Relaxed structures: Pm-3m HoRh(110) on P-6m2 WC(10-10)

3 cells of HoRh(110) on 6 of WC(10-10), with [1-11] along [1-210]; the film is strained by +2.8% and −0.6% in the plane and −1.1% along its normal. The learned potential PET-MAD placed the film on the substrate, for up to three pairs of terminations. DFT then relaxed up to 6 Å on each side of the interface, with the rest of the substrate held and the rest of the film rigid, and the same atoms of each slab alone.

The interface (30 C, 15 Ho, 15 Rh and 30 W atoms), relaxed in r2SCAN+rVV10:
90
Lattice="0 5.8098 0 -8.4986 0 0 0 0 35.84" pbc="T T F"
W -5.668 0 6.698
W -2.835 0 6.698
W -0.002 0 6.698
W -5.668 2.905 6.698
W -2.835 2.905 6.698
W -0.002 2.905 6.698
C -7.086 1.452 7.424
C -4.253 1.452 7.424
C -1.42 1.452 7.424
C -7.086 4.357 7.424
C -4.253 4.357 7.424
C -1.42 4.357 7.424
W -5.667 1.453 9.129
W -2.834 1.453 9.129
W -0.002 1.453 9.129
W -5.667 4.357 9.129
W -2.834 4.357 9.129
W -0.002 4.357 9.129
C -7.087 0 9.985
C -4.254 0 9.985
C -1.421 0 9.985
C -7.087 2.905 9.985
C -4.254 2.905 9.985
C -1.421 2.905 9.985
W -5.666 0 11.659
W -2.833 0 11.659
W 0 0 11.659
W -5.666 2.905 11.659
W -2.833 2.905 11.659
W 0 2.905 11.659
C -7.082 1.453 12.497
C -4.249 1.453 12.497
C -1.416 1.453 12.497
C -7.082 4.357 12.497
C -4.249 4.357 12.497
C -1.416 4.357 12.497
W -5.668 1.451 14.169
W -2.83 1.453 14.168
W 0.001 1.452 14.184
W -5.667 4.361 14.168
W -2.831 4.355 14.167
W 0.001 4.358 14.186
C -7.08 0.004 15.035
C -4.252 0.005 14.985
C -7.086 2.909 15.012
C -4.247 2.901 14.98
C -1.417 2.901 15.03
C -1.412 5.806 15.014
W -5.635 0.01 16.698
W -8.482 2.913 16.706
W -5.668 2.911 16.657
W -2.858 2.899 16.687
W -2.83 5.806 16.662
W -0.016 5.803 16.709
C -4.245 4.354 17.252
C -4.246 1.46 17.381
C -1.415 1.377 17.482
C -7.085 1.53 17.479
C -7.05 4.341 17.518
C -1.449 4.37 17.517
Rh -6.993 2.981 19.189
Rh -1.507 5.721 19.196
Rh -4.324 1.376 19.402
Ho -7.19 0.176 19.497
Ho -1.297 2.719 19.494
Ho -4.251 4.324 19.509
Ho -2.802 0.539 21.773
Rh 0 1.46 21.79
Ho -5.708 2.389 21.787
Rh -2.839 3.421 21.874
Ho -0.002 4.368 21.892
Rh -5.647 5.319 21.87
Ho -7.081 0.497 24.162
Rh -4.248 1.465 24.162
Ho -1.415 2.434 24.162
Rh -7.081 3.402 24.162
Ho -4.248 4.37 24.162
Rh -1.415 5.339 24.162
Ho -2.831 0.496 26.554
Rh 0 1.465 26.637
Ho -5.664 2.433 26.554
Rh -2.832 3.402 26.637
Ho -8.497 4.37 26.554
Rh -5.665 5.339 26.637
Rh -4.25 1.462 28.751
Rh -7.083 3.399 28.751
Rh -1.417 5.335 28.751
Ho -7.08 0.502 29.014
Ho -1.414 2.438 29.014
Ho -4.247 4.375 29.014

The strained slab of Pm-3m HoRh(110) alone (15 Ho and 15 Rh atoms), relaxed in r2SCAN+rVV10:
30
Lattice="0 5.8098 0 -8.4986 0 0 0 0 23.04" pbc="T T F"
Ho -7.069 0.48 6.756
Ho -1.403 2.417 6.756
Ho -4.236 4.353 6.756
Rh -4.237 1.446 7.028
Rh -7.07 3.383 7.028
Rh -1.405 5.319 7.028
Rh -8.485 1.448 9.121
Rh -2.82 3.384 9.121
Rh -5.653 5.321 9.121
Ho -2.82 0.479 9.167
Ho -5.652 2.416 9.167
Ho -8.485 4.353 9.167
Ho -7.069 0.479 11.518
Rh -4.236 1.447 11.518
Ho -1.403 2.416 11.518
Rh -7.069 3.384 11.518
Ho -4.236 4.352 11.518
Rh -1.403 5.321 11.518
Ho -2.819 0.478 13.909
Ho -5.652 2.415 13.909
Ho -8.485 4.351 13.909
Rh -8.486 1.447 13.993
Rh -2.821 3.384 13.993
Rh -5.654 5.321 13.993
Rh -4.238 1.444 16.107
Rh -7.071 3.381 16.107
Rh -1.405 5.317 16.107
Ho -7.068 0.484 16.369
Ho -1.402 2.42 16.369
Ho -4.235 4.357 16.369
